Relaxed structures: P63/mmc Ho(0001) on P63mc AlN(0001)B

3 cells of Ho(0001) on 4 of AlN(0001)B, with [01-10] along [11-20]; the film is strained by −0.4% and −0.4% in the plane and +0.4% along its normal. The learned potential PET-MAD placed the film on the substrate, for up to three pairs of terminations. DFT then relaxed up to 6 Å on each side of the interface, with the rest of the substrate held and the rest of the film rigid, and the same atoms of each slab alone.

The interface (Al36Ho15N36), relaxed in r2SCAN+rVV10:
87
Lattice="6.2031 0 0 3.1016 5.3721 0 0 0 50.4" pbc="T T F"
N 3.1 5.369 7.599
Al 1.361 0.788 8.682
Al 4.839 0.787 8.681
Al 3.099 3.798 8.683
N 3.099 1.789 9.046
Al 6.2 3.582 9.308
N 6.2 1.818 9.515
N 4.672 4.463 9.518
N 7.728 4.463 9.516
Al 3.1 1.791 11.158
Al 6.202 1.767 11.381
Al 4.63 4.489 11.383
Al 7.775 4.49 11.383
N 1.576 0.911 11.907
N 4.624 0.911 11.907
N 3.1 3.551 11.907
N 6.202 3.581 11.925
Al 1.551 0.895 13.81
Al 4.652 0.895 13.81
Al 3.102 3.581 13.81
Al 6.203 3.581 13.81
N 3.102 1.791 14.398
N 6.203 1.791 14.398
N 4.652 4.477 14.398
N 7.754 4.477 14.398
Al 3.102 1.791 16.296
Al 6.203 1.791 16.296
Al 4.652 4.477 16.296
Al 7.754 4.477 16.296
N 1.551 0.895 16.884
N 4.652 0.895 16.884
N 3.102 3.581 16.884
N 6.203 3.581 16.884
Al 1.551 0.895 18.782
Al 4.652 0.895 18.782
Al 3.102 3.581 18.782
Al 6.203 3.581 18.782
N 3.102 1.791 19.37
N 6.203 1.791 19.37
N 4.652 4.477 19.37
N 7.754 4.477 19.37
Al 3.102 1.791 21.268
Al 6.203 1.791 21.268
Al 4.652 4.477 21.268
Al 7.754 4.477 21.268
N 1.551 0.895 21.856
N 4.652 0.895 21.856
N 3.102 3.581 21.856
N 6.203 3.581 21.856
Al 1.551 0.895 23.753
Al 4.652 0.895 23.753
Al 3.102 3.581 23.753
Al 6.203 3.581 23.753
N 6.204 1.787 24.345
N 4.65 4.479 24.346
N 3.108 1.794 24.368
N 7.755 4.477 24.356
Al 6.216 1.773 26.229
Al 4.646 4.493 26.231
Al 3.131 1.804 26.272
Al 7.763 4.479 26.25
N 1.572 0.906 26.827
N 6.194 3.572 26.791
N 4.68 0.885 26.869
N 3.109 3.604 26.867
Al 6.132 3.535 28.642
Al 1.646 0.948 28.708
Al 4.717 0.857 28.796
Al 3.107 3.645 28.792
N 3.175 1.824 29.3
N 6.28 1.809 29.409
N 4.711 4.53 29.396
Ho 0.541 0.28 31.311
Ho 6.89 3.936 31.325
Ho 3.771 2.17 31.456
Ho 1.64 2.147 34.139
Ho 4.767 0.308 34.19
Ho 4.809 3.949 34.176
Ho 0.647 0.347 36.936
Ho 3.749 2.138 36.936
Ho 6.85 3.929 36.936
Ho 4.779 0.34 39.82
Ho 1.678 2.13 39.82
Ho 4.779 3.921 39.82
Ho 0.646 0.334 42.584
Ho 3.748 2.124 42.584
Ho 6.849 3.915 42.584

The strained slab of P63/mmc Ho(0001) alone (Ho15), relaxed in r2SCAN+rVV10:
15
Lattice="6.2031 0 0 3.1016 5.3721 0 0 0 25.6" pbc="T T F"
Ho 0.79 0.399 7.301
Ho 3.891 2.189 7.302
Ho 6.993 3.98 7.3
Ho 4.938 0.377 10.017
Ho 1.836 2.167 10.017
Ho 4.938 3.958 10.017
Ho 0.797 0.39 12.807
Ho 3.899 2.18 12.807
Ho 7 3.971 12.807
Ho 4.929 0.382 15.691
Ho 1.828 2.173 15.691
Ho 4.929 3.964 15.691
Ho 0.796 0.376 18.455
Ho 3.898 2.167 18.455
Ho 7 3.958 18.455

The interface (Al36Ho15N36), relaxed in r2SCAN+rVV10:
87
Lattice="6.2031 0 0 3.1016 5.3721 0 0 0 48" pbc="T T F"
Al 1.517 0.88 7
Al 4.677 0.877 6.999
Al 3.097 3.615 6.999
N 3.099 1.79 7.221
N 6.198 1.747 7.253
N 4.606 4.501 7.255
N 7.786 4.497 7.254
Al 6.202 1.835 9.11
Al 4.692 4.454 9.11
Al 7.715 4.454 9.11
Al 3.101 1.791 9.232
N 1.55 0.896 9.722
N 4.652 0.895 9.723
N 3.101 3.581 9.723
N 6.204 3.58 9.77
Al 1.551 0.895 11.633
Al 4.652 0.895 11.633
Al 3.102 3.581 11.633
Al 6.203 3.581 11.633
N 3.102 1.791 12.222
N 6.203 1.791 12.222
N 4.652 4.477 12.222
N 7.754 4.477 12.222
Al 3.102 1.791 14.119
Al 6.203 1.791 14.119
Al 4.652 4.477 14.119
Al 7.754 4.477 14.119
N 1.551 0.895 14.708
N 4.652 0.895 14.708
N 3.102 3.581 14.708
N 6.203 3.581 14.708
Al 1.551 0.895 16.605
Al 4.652 0.895 16.605
Al 3.102 3.581 16.605
Al 6.203 3.581 16.605
N 3.102 1.791 17.194
N 6.203 1.791 17.194
N 4.652 4.477 17.194
N 7.754 4.477 17.194
Al 3.102 1.791 19.091
Al 6.203 1.791 19.091
Al 4.652 4.477 19.091
Al 7.754 4.477 19.091
N 1.551 0.895 19.68
N 4.652 0.895 19.68
N 3.102 3.581 19.68
N 6.203 3.581 19.68
Al 1.551 0.895 21.577
Al 4.652 0.895 21.577
Al 3.102 3.581 21.577
Al 6.203 3.581 21.577
N 3.102 1.791 22.166
N 6.203 1.791 22.166
N 4.652 4.477 22.166
N 7.754 4.477 22.166
Al 3.107 1.79 24.058
Al 6.202 1.793 24.065
Al 4.651 4.486 24.058
Al 7.748 4.475 24.058
N 3.1 3.584 24.607
N 1.551 0.906 24.67
N 4.658 0.892 24.669
N 6.194 3.581 24.67
Al 3.099 3.586 26.48
Al 1.597 0.912 26.568
Al 4.638 0.851 26.565
Al 6.166 3.621 26.566
N 3.131 1.838 27.154
N 7.774 4.434 27.156
N 4.598 4.486 27.156
N 6.202 1.796 27.287
Ho 4.463 2.442 29.087
Ho 7.622 2.979 29.096
Ho 3.402 5.347 29.092
Al 3.091 0.009 30.144
Ho 2.058 1.808 32.234
Ho 5.148 3.576 32.227
Ho 8.274 5.363 32.229
Ho 1.026 0.005 35.075
Ho 4.128 1.796 35.075
Ho 7.229 3.586 35.075
Ho 2.057 1.788 37.959
Ho 5.158 3.579 37.959
Ho 8.26 5.369 37.959
Ho 4.127 1.782 40.723
Ho 7.228 3.573 40.723
Ho 4.127 5.363 40.723
